Relaxed structures from a DFT study of a free-standing (-111) film of 6 cation layers cut from monoclinic (P21/c) HfO2; bare, doped with 2 Nd for Hf and 1 O vacancy per 44 Å² cell

They can include metastable forms, forms that only their symmetry keeps from distorting, and reference structures, such as a clean host or a free molecule. Many lattices were held, and may come from another functional. Learned potentials proposed many of the starting structures, and made any amorphous part.

A film (22 Hf, 2 Nd and 47 O atoms), relaxed in r2SCAN+rVV10:
71
Lattice="6.6928 0 0 3.2212 6.5086 0 0 0 32" pbc="T T F"
O 8.48 4.323 6.979
O 5.524 3.473 7.418
O 0.298 0.129 7.531
O 3.381 2.302 7.879
Hf 3.542 4.413 7.868
Hf 5.368 1.528 8.136
O 7.225 6.451 8.156
Hf 2.077 0.82 8.425
Hf 7.128 4.397 8.41
O 7.317 2.261 8.917
O 5.134 5.347 9.128
O 2.361 4.497 9.473
O 5.12 1.831 10.095
O 2.36 1.101 10.474
O 6.869 4.186 10.706
Hf 7.074 2.022 11.017
O 3.415 6.487 11.142
Hf 5.358 5.56 11.251
Hf 8.812 4.929 11.451
O 4.062 4.025 11.597
Hf 3.85 2.006 11.721
O 7.313 6.343 12.012
O 1.892 2.902 12.228
O 5.777 2.121 12.588
O 5.146 6.017 13.262
O 9.048 5.202 13.633
O 3.619 1.786 13.852
Hf 7.072 6.108 14.155
O 6.876 4.08 14.264
Hf 2.122 3.201 14.414
Hf 5.588 2.524 14.585
O 0.831 1.643 14.723
Hf 3.858 6.124 14.84
O 4.096 3.939 15.146
O 5.355 0.522 15.364
O 5.791 6.218 15.749
O 1.919 3.627 16.393
O 5.83 2.813 16.769
O 3.62 5.904 16.987
Hf 3.868 3.724 17.278
O 3.661 1.693 17.416
Hf 5.597 0.804 17.553
Hf 2.366 0.138 17.741
O 7.527 5.76 17.877
Hf 7.318 3.731 17.981
O 0.87 1.547 18.297
O 5.352 4.642 18.514
O 2.572 3.828 18.845
O 5.402 1.206 19.549
O 2.6 0.431 19.948
O 7.087 3.51 20.12
Hf 7.303 1.329 20.462
O 3.688 5.805 20.612
Hf 5.603 4.925 20.728
Hf 2.383 4.237 20.812
O 4.301 3.355 20.962
Hf 4.119 1.351 21.14
O 7.601 5.674 21.349
O 2.089 2.267 21.681
O 6.054 1.455 22.07
O 5.534 5.102 22.797
O 2.578 4.493 22.936
O 3.731 1.033 23.206
Hf 7.504 5.446 23.439
Hf 2.307 2.48 23.829
Nd 5.697 1.946 24.313
O 7.287 3.656 24.349
Nd 4.014 5.371 24.515
O 1.24 1.088 24.715
O 8.627 6.245 24.897
O 3.782 3.115 25.021

A bulk crystal (Nd2O3), relaxed in r2SCAN+rVV10 with the lattice free:
{"group": "P-3m1", "cell": {"a": 3.843, "c": 5.987}, "sites": [["Nd", "2d", "1/3", "2/3", 0.247], ["O", "1a", 0, 0, 0], ["O", "2d", "1/3", "2/3", 0.6459]]}

A film (22 Hf, 2 Nd and 47 O atoms), relaxed in r2SCAN+rVV10:
71
Lattice="6.6928 0 0 3.2212 6.5086 0 0 0 32" pbc="T T F"
O 8.504 4.331 7.004
O 5.537 3.506 7.448
O 0.316 0.18 7.556
Hf 3.556 4.468 7.906
O 3.4 2.377 8.027
O 7.21 6.498 8.071
Hf 5.38 1.567 8.168
Hf 7.142 4.451 8.427
Hf 2.092 0.857 8.459
O 7.335 2.306 8.963
O 5.155 5.392 9.161
O 2.344 4.662 9.484
O 5.153 1.761 10.137
O 2.378 1.102 10.517
O 6.888 4.217 10.732
Hf 7.089 2.044 11.055
O 0.23 0.016 11.306
Hf 5.378 5.571 11.299
O 4.051 4.03 11.508
Hf 8.828 4.948 11.488
Hf 3.872 2.025 11.752
O 7.334 6.351 12.094
O 1.91 2.924 12.255
O 5.773 2.28 12.597
O 5.202 5.814 13.344
O 9.061 5.139 13.693
O 3.654 1.764 13.868
Hf 7.091 6.072 14.229
O 0.81 1.576 14.523
Hf 2.149 3.144 14.458
Hf 5.614 2.472 14.63
O 6.928 4.073 14.589
Hf 3.886 6.093 14.889
O 4.126 3.889 15.245
O 5.386 0.475 15.418
O 5.781 6.482 15.783
O 2.022 3.151 16.47
O 5.803 2.559 16.813
O 3.664 5.819 16.995
Hf 3.9 3.564 17.361
O 7.509 5.656 17.567
Hf 5.68 0.619 17.66
Hf 2.39 0.023 17.817
Hf 7.326 3.648 17.944
O 3.839 1.606 18.219
O 5.429 4.554 18.291
O 0.856 1.486 18.438
O 2.506 4.042 18.744
O 5.719 0.07 19.79
O 7.202 3.737 20.068
O 5.708 6.443 20.129
O 4.16 3.642 20.441
Hf 2.374 4.621 20.684
Nd 0.747 1.333 20.817
Nd 4.11 1.389 20.934
Hf 5.695 4.637 21.155
O 5.877 2.617 21.921
O 2.301 2.704 22.043
O 7.631 5.509 22.008
O 3.733 5.675 21.981
O 5.629 4.682 23.256
O 4.2 1.258 23.424
O 7.215 1.248 23.635
Hf 5.716 2.695 23.863
Hf 2.352 2.251 24.018
Hf 3.99 5.745 24.048
Hf 7.3 5.73 24.028
O 3.861 3.555 24.601
O 7.516 3.602 24.551
O 2.429 0.186 24.882
O 8.977 5.918 24.996

A film (22 Hf, 2 Nd and 47 O atoms), relaxed in r2SCAN+rVV10:
71
Lattice="6.6928 0 0 3.2212 6.5086 0 0 0 32.1" pbc="T T F"
O 8.469 4.366 7.008
O 5.509 3.526 7.448
O 0.284 0.192 7.564
Hf 3.527 4.477 7.902
O 3.367 2.375 7.967
O 3.977 0.002 8.144
Hf 5.353 1.586 8.17
Hf 7.113 4.459 8.436
Hf 2.063 0.875 8.463
O 7.303 2.321 8.958
O 5.121 5.405 9.161
O 2.331 4.609 9.496
O 5.114 1.841 10.135
O 2.347 1.142 10.516
O 6.856 4.24 10.739
Hf 7.059 2.072 11.056
O 0.188 0.037 11.232
Hf 5.346 5.605 11.294
Hf 8.798 4.979 11.483
O 4.034 4.066 11.576
Hf 3.843 2.053 11.757
O 7.303 6.386 12.067
O 1.879 2.952 12.259
O 5.755 2.236 12.62
O 5.15 5.96 13.317
O 9.031 5.221 13.681
O 3.616 1.806 13.88
Hf 7.06 6.132 14.207
Hf 2.12 3.212 14.438
O 6.885 4.117 14.442
O 7.493 1.647 14.643
Hf 5.586 2.535 14.642
Hf 3.842 6.145 14.889
O 4.097 3.951 15.192
O 5.343 0.544 15.445
O 5.754 6.384 15.774
O 1.974 3.398 16.444
O 5.809 2.773 16.855
O 3.609 5.855 17.011
Hf 3.874 3.682 17.333
Hf 5.58 0.719 17.678
O 3.722 1.658 17.738
O 7.469 5.668 17.692
Hf 2.353 0.119 17.781
Hf 7.387 3.679 18.003
O 0.803 1.494 18.326
O 5.308 4.664 18.613
O 2.591 3.907 18.843
O 5.409 0.434 19.835
O 2.637 0.284 19.999
O 7.166 3.587 20.127
Nd 0.673 1.355 20.692
Hf 5.69 4.808 20.705
O 4.529 3.168 20.919
Nd 2.449 4.54 21.025
Hf 4.065 1.213 21.357
O 2.325 2.318 21.935
O 7.169 5.557 21.927
O 4.394 5.699 22.131
O 5.855 1.285 22.405
O 2.401 4.518 23.408
O 3.711 1.006 23.537
Hf 2.319 2.522 23.942
Hf 7.309 5.48 24.027
O 7.009 3.398 24.073
Hf 3.964 5.603 24.212
Hf 5.653 1.869 24.289
O 0.984 1.098 24.529
O 4.106 3.22 24.755
O 5.689 5.459 25.092
O 8.808 6.412 25.07

A film (22 Hf, 2 Nd and 47 O atoms), relaxed in r2SCAN+rVV10:
71
Lattice="6.6928 0 0 3.2212 6.5086 0 0 0 32" pbc="T T F"
O 8.471 4.326 6.98
O 5.512 3.486 7.421
O 0.287 0.152 7.535
O 3.37 2.334 7.937
Hf 3.53 4.437 7.873
Hf 5.355 1.545 8.142
O 7.201 6.47 8.116
Hf 2.065 0.835 8.435
Hf 7.116 4.419 8.408
O 7.306 2.28 8.93
O 5.124 5.364 9.133
O 2.334 4.568 9.467
O 5.116 1.801 10.107
O 2.35 1.1 10.487
O 6.859 4.198 10.71
Hf 7.06 2.031 11.029
O 3.411 6.504 11.206
Hf 5.348 5.564 11.264
O 4.037 4.025 11.547
Hf 8.802 4.936 11.455
Hf 3.846 2.012 11.73
O 7.306 6.345 12.038
O 1.882 2.91 12.232
O 5.757 2.192 12.592
O 5.154 5.914 13.29
O 9.035 5.176 13.652
O 3.619 1.764 13.855
Hf 7.066 6.088 14.177
Hf 2.117 3.169 14.414
O 6.882 4.073 14.413
O 0.798 1.599 14.613
Hf 5.583 2.489 14.62
Hf 3.851 6.098 14.859
O 4.089 3.908 15.178
O 5.343 0.487 15.425
O 5.774 6.35 15.75
O 1.954 3.351 16.418
O 5.798 2.701 16.804
O 3.621 5.835 16.987
Hf 3.845 3.633 17.325
Hf 5.628 0.686 17.65
Hf 2.343 0.096 17.761
O 7.478 5.665 17.791
O 3.761 1.627 17.85
Hf 7.336 3.63 17.988
O 0.814 1.508 18.352
O 5.323 4.604 18.515
O 2.537 3.842 18.813
O 5.736 0.359 19.803
O 2.353 0.267 19.902
O 6.989 3.403 20.091
Hf 0.683 1.348 20.672
Hf 5.587 4.842 20.661
Nd 8.976 4.625 20.948
O 4.269 3.523 21.038
Nd 4.042 1.31 21.208
O 2.041 2.343 21.862
O 4.204 6.033 21.916
O 6.969 5.448 21.996
O 6.085 1.749 22.23
O 2.405 4.611 23.27
O 3.852 1.129 23.538
Hf 2.379 2.631 23.858
Hf 7.35 5.565 24.063
Hf 3.988 5.689 24.065
Hf 5.783 2.01 24.181
O 1.059 1.171 24.311
O 7.191 3.516 24.435
O 4.219 3.42 24.542
O 5.707 0.014 24.967
O 5.687 5.626 25.02

A film (22 Hf, 2 Nd and 47 O atoms), relaxed in r2SCAN+rVV10:
71
Lattice="6.6928 0 0 3.2212 6.5086 0 0 0 32.3" pbc="T T F"
O 8.619 4.271 7.011
O 5.659 3.429 7.452
O 0.44 0.069 7.574
O 3.52 2.244 7.906
Hf 3.683 4.363 7.898
Hf 5.503 1.479 8.17
O 7.367 6.395 8.204
Hf 7.267 4.341 8.443
Hf 2.218 0.767 8.469
O 7.45 2.207 8.943
O 5.274 5.296 9.187
O 2.508 4.429 9.502
O 5.251 1.788 10.127
O 2.493 1.059 10.511
O 7.001 4.135 10.731
Hf 7.206 1.975 11.05
O 3.562 6.433 11.186
Hf 5.5 5.516 11.3
Hf 8.93 4.886 11.466
O 4.211 3.987 11.688
Hf 3.993 1.945 11.77
O 7.427 6.294 12.039
O 2.026 2.857 12.25
O 5.924 2.031 12.621
O 5.316 6.082 13.37
O 9.121 5.164 13.585
O 3.732 1.749 13.905
O 6.981 4.03 14.215
Hf 7.212 6.039 14.272
Hf 2.254 3.17 14.411
Hf 5.674 2.535 14.623
Hf 3.864 6.092 14.74
O 1.038 1.652 14.964
O 4.237 4.003 15.048
O 5.542 0.522 15.162
O 2.096 4.058 16.239
O 6.59 6.041 16.316
O 5.547 2.695 16.722
O 3.91 5.971 16.773
Hf 3.858 3.855 17.322
Nd 5.398 0.489 17.58
O 3.276 1.953 17.723
Hf 2.196 0.261 17.904
Nd 7.277 3.622 17.886
O 7.373 1.42 18.493
O 5.349 4.775 18.588
O 2.493 4.637 18.82
O 5.299 1.054 19.788
O 2.552 0.389 19.999
O 7.103 3.503 20.267
Hf 7.183 1.336 20.611
O 4.149 3.351 20.809
Hf 5.55 4.888 20.819
Hf 2.295 4.33 20.957
O 3.663 5.874 20.99
Hf 4.009 1.315 21.281
O 7.456 5.67 21.595
O 2.08 2.234 21.779
O 5.906 1.728 22.194
O 5.36 4.987 22.837
O 2.471 4.425 23.112
O 3.783 1.008 23.386
Hf 2.32 2.468 23.846
Hf 7.205 5.363 23.895
O 1.005 0.907 24.108
Hf 5.733 1.76 24.172
O 7.167 3.318 24.383
Hf 4.093 5.346 24.367
O 4.089 3.151 24.763
O 8.82 6.315 24.868
O 5.814 5.547 25.289

A film (22 Hf, 2 Nd and 47 O atoms), relaxed in r2SCAN+rVV10:
71
Lattice="6.6928 0 0 3.2212 6.5086 0 0 0 32.3" pbc="T T F"
O 8.515 4.219 6.996
O 5.55 3.387 7.432
O 0.331 0.034 7.538
O 3.414 2.225 7.931
Hf 3.567 4.327 7.898
Hf 5.402 1.439 8.137
O 7.244 6.362 8.119
Hf 2.108 0.73 8.427
Hf 7.16 4.309 8.422
O 7.35 2.171 8.916
O 5.169 5.26 9.151
O 2.368 4.451 9.496
O 5.172 1.702 10.099
O 2.372 1.005 10.477
O 6.89 4.062 10.728
Hf 7.11 1.916 11.035
O 3.445 6.38 11.225
Hf 5.387 5.452 11.254
O 4.077 3.901 11.549
Hf 8.815 4.815 11.502
Hf 3.89 1.889 11.696
O 7.306 6.245 11.989
O 1.9 2.756 12.294
O 5.847 2.029 12.631
O 5.094 5.731 13.32
O 9.076 5.026 13.666
O 3.697 1.842 13.785
O 7.002 3.724 14.373
Nd 7.069 6.047 14.423
Hf 5.454 2.599 14.58
Hf 2.178 2.991 14.555
Hf 3.801 5.984 14.782
O 5.719 0.735 15.229
O 4.025 3.914 15.265
O 1.836 1.063 15.396
O 1.915 3.659 16.505
O 5.726 2.954 16.83
O 3.872 5.854 16.868
O 6.982 5.744 16.974
Hf 3.8 3.815 17.451
Nd 5.529 0.678 17.641
O 3.514 1.847 17.726
Hf 2.221 0.319 17.826
Hf 7.189 3.845 17.99
O 7.525 1.737 18.459
O 5.317 4.8 18.675
O 2.348 4.559 18.844
O 5.357 1.184 19.818
O 2.542 0.502 19.985
O 7.061 3.629 20.191
Hf 7.235 1.465 20.575
O 4.133 3.454 20.848
Hf 5.524 5.009 20.817
O 3.631 5.973 20.89
Hf 2.267 4.432 20.977
Hf 4.025 1.425 21.273
O 7.438 5.765 21.595
O 2.059 2.361 21.783
O 5.937 1.828 22.193
O 5.322 5.172 22.841
O 2.472 4.559 23.122
O 3.782 1.142 23.368
Hf 2.321 2.597 23.851
Hf 7.19 5.497 23.899
O 1.01 1.048 24.176
Hf 5.736 1.89 24.164
O 7.155 3.455 24.353
Hf 4.082 5.477 24.391
O 4.086 3.276 24.766
O 8.806 6.446 24.866
O 5.814 5.663 25.304

A film (22 Hf, 2 Nd and 47 O atoms), relaxed in r2SCAN+rVV10:
71
Lattice="6.6928 0 0 3.2212 6.5086 0 0 0 32.3" pbc="T T F"
O 8.63 4.281 7.016
O 5.623 3.514 7.435
O 0.439 0.171 7.542
O 4.053 0.005 7.916
Hf 3.657 4.484 7.939
Hf 5.489 1.561 8.132
O 3.525 2.415 8.203
Hf 7.237 4.468 8.409
Hf 2.208 0.854 8.457
O 7.439 2.315 8.917
O 5.279 5.405 9.19
O 9.081 4.847 9.466
O 5.316 1.589 10.109
O 2.447 1.085 10.524
O 6.986 4.16 10.708
Hf 7.211 2.005 11.021
O 4.085 3.956 11.31
Hf 5.453 5.5 11.345
Hf 8.891 4.942 11.484
O 3.599 6.479 11.497
Hf 4.037 1.985 11.69
O 7.337 6.327 12.035
O 1.975 2.932 12.302
O 5.921 2.268 12.514
O 5.255 5.189 13.481
O 9.088 5.055 13.714
O 3.846 1.903 13.807
Hf 2.329 3.059 14.396
Nd 7.16 6.21 14.415
O 1.253 1.366 14.577
Nd 5.82 2.836 14.72
Hf 3.888 5.974 14.977
O 3.836 3.859 15.526
O 5.671 0.628 15.575
O 7.85 3.786 15.985
O 5.65 5.768 16.06
O 5.673 2.8 17.137
O 3.508 5.827 17.249
O 3.486 1.668 17.33
Hf 3.88 3.737 17.558
Hf 5.542 0.787 17.674
Hf 2.269 0.152 17.886
Hf 7.225 3.791 18.027
O 7.457 5.8 18.084
O 0.791 1.572 18.392
O 5.316 4.666 18.713
O 2.428 3.747 18.928
O 5.29 1.293 19.676
O 2.496 0.465 20.047
O 7.009 3.537 20.259
Hf 7.222 1.377 20.527
O 3.532 5.843 20.606
Hf 5.506 4.944 20.831
Hf 2.243 4.315 20.997
O 4.182 3.398 21.112
Hf 4.009 1.348 21.246
O 7.434 5.696 21.566
O 2.028 2.263 21.785
O 5.963 1.532 22.169
O 5.234 5.404 22.793
O 2.469 4.534 23.109
O 3.764 1.115 23.354
Hf 2.303 2.555 23.828
Hf 7.168 5.49 23.852
Hf 5.711 1.843 24.126
O 7.067 3.435 24.089
O 1.001 1.079 24.394
Hf 4.059 5.467 24.398
O 4.08 3.254 24.724
O 8.776 6.401 24.844
O 5.816 5.559 25.284

A film (22 Hf, 2 Nd and 47 O atoms), relaxed in r2SCAN+rVV10:
71
Lattice="6.6928 0 0 3.2212 6.5086 0 0 0 32.3" pbc="T T F"
O 8.558 4.226 6.996
O 5.593 3.394 7.431
O 0.374 0.041 7.539
O 3.457 2.233 7.936
Hf 3.609 4.335 7.899
Hf 5.445 1.446 8.137
O 7.286 6.37 8.117
Hf 2.151 0.738 8.427
Hf 7.203 4.316 8.421
O 7.393 2.178 8.917
O 5.213 5.268 9.151
O 2.41 4.461 9.495
O 5.216 1.708 10.099
O 2.415 1.012 10.477
O 6.933 4.069 10.728
Hf 7.153 1.923 11.035
O 3.489 6.387 11.226
Hf 5.43 5.458 11.254
O 4.119 3.908 11.547
Hf 8.857 4.822 11.502
Hf 3.933 1.897 11.696
O 7.349 6.252 11.989
O 1.943 2.763 12.294
O 5.89 2.037 12.631
O 5.137 5.736 13.32
O 9.118 5.034 13.665
O 3.74 1.851 13.785
O 7.044 3.733 14.373
Nd 7.11 6.055 14.423
Hf 5.496 2.607 14.581
Hf 2.219 2.999 14.555
Hf 3.842 5.991 14.781
O 5.76 0.743 15.23
O 4.066 3.922 15.265
O 1.875 1.072 15.392
O 1.956 3.669 16.505
O 5.768 2.963 16.831
O 3.914 5.863 16.867
O 7.022 5.753 16.974
Hf 3.841 3.824 17.451
Nd 5.571 0.687 17.641
O 3.555 1.856 17.724
Hf 2.262 0.328 17.827
Hf 7.229 3.855 17.99
O 0.874 1.747 18.459
O 5.358 4.811 18.675
O 2.39 4.568 18.844
O 5.397 1.199 19.818
O 2.583 0.514 19.986
O 7.101 3.641 20.191
Hf 7.275 1.479 20.575
Hf 5.564 5.022 20.818
O 4.175 3.467 20.852
O 3.67 5.986 20.886
Hf 2.308 4.444 20.978
Hf 4.066 1.437 21.273
O 7.479 5.778 21.595
O 2.1 2.374 21.783
O 5.978 1.84 22.194
O 5.361 5.193 22.841
O 2.514 4.574 23.123
O 3.822 1.157 23.369
Hf 2.362 2.612 23.852
Hf 7.231 5.512 23.899
O 1.051 1.065 24.181
Hf 5.776 1.905 24.164
O 7.195 3.471 24.35
Hf 4.122 5.494 24.392
O 4.128 3.292 24.766
O 8.846 6.462 24.866
O 5.855 5.677 25.304

A film (22 Hf, 2 Nd and 47 O atoms), relaxed in r2SCAN+rVV10:
71
Lattice="6.6928 0 0 3.2212 6.5086 0 0 0 32.3" pbc="T T F"
O 8.58 4.11 6.999
O 5.588 3.326 7.436
O 3.614 6.496 7.536
Hf 3.619 4.295 7.911
O 7.239 6.317 7.949
Hf 5.436 1.375 8.138
O 3.469 2.216 8.126
Hf 7.203 4.276 8.404
Hf 2.158 0.667 8.45
O 7.392 2.123 8.934
O 5.229 5.214 9.18
O 2.38 4.6 9.461
O 5.236 1.437 10.108
O 2.421 0.903 10.519
O 6.956 4.009 10.707
Hf 7.149 1.841 11.029
Hf 5.435 5.342 11.324
O 4.072 3.801 11.413
Hf 8.871 4.765 11.485
O 3.568 6.32 11.454
Hf 3.938 1.8 11.727
O 7.334 6.146 12.111
O 1.939 2.765 12.316
O 5.817 2.081 12.483
O 5.354 5.217 13.458
O 9.078 4.976 13.627
O 3.649 1.531 13.843
Hf 7.207 5.932 14.311
Hf 2.261 2.949 14.477
O 0.967 1.422 14.576
Nd 5.645 2.592 14.659
Hf 3.903 5.962 14.85
O 7.414 4.034 15.327
O 3.832 3.924 15.433
O 5.448 0.315 15.471
O 5.789 6.119 15.796
O 2.649 2.207 16.903
O 3.678 5.864 17.037
O 5.458 2.537 17.07
Hf 3.904 3.795 17.519
Hf 2.306 0.279 17.745
Hf 5.722 0.673 17.719
Nd 7.329 3.733 17.876
O 7.396 6.056 17.929
O 0.786 1.429 18.513
O 5.322 4.754 18.634
O 2.611 4.042 18.981
O 5.328 1.247 19.667
O 2.583 0.518 20.004
O 7.091 3.537 20.311
Hf 7.286 1.384 20.602
O 3.626 5.88 20.744
Hf 5.583 4.967 20.797
Hf 2.318 4.33 21.045
O 4.26 3.402 21.078
Hf 4.066 1.358 21.263
O 7.507 5.72 21.57
O 2.111 2.268 21.821
O 6.005 1.568 22.2
O 5.335 5.338 22.801
O 2.535 4.524 23.147
O 3.827 1.104 23.382
Hf 2.375 2.545 23.871
Hf 7.237 5.475 23.875
Hf 5.774 1.836 24.161
O 7.152 3.421 24.172
O 1.07 1.051 24.371
Hf 4.138 5.456 24.399
O 4.152 3.242 24.758
O 8.847 6.396 24.866
O 5.883 5.563 25.301
